Relaxed crystal structures

NaNi2S2 (I4/mmm), relaxed in r2SCAN+rVV10:
{"group": "I4/mmm", "cell": {"a": 3.63, "c": 12.142}, "sites": [["Na", "2a", 0, 0, 0], ["Ni", "4d", 0, 0.5, 0.25], ["S", "4e", 0, 0, 0.362]]}

NaNi2S2 (Amm2), relaxed in r2SCAN+rVV10:
{"group": "Amm2", "cell": {"a": 3.639, "b": 3.645, "c": 12.452}, "sites": [["Na", "2b", 0.5, 0, 0.715], ["Ni", "2b", 0.5, 0, -0.0059], ["Ni", "2a", 0, 0, 0.4936], ["S", "2a", 0, 0, 0.1043], ["S", "2b", 0.5, 0, 0.3867]]}

Ni2MnS2 (P-3m1), relaxed in r2SCAN+rVV10:
{"group": "P-3m1", "cell": {"a": 3.674, "c": 5.878}, "sites": [["Mn", "1a", 0, 0, 0], ["Ni", "2d", "1/3", "2/3", 0.6333], ["S", "2d", "1/3", "2/3", 0.2488]]}
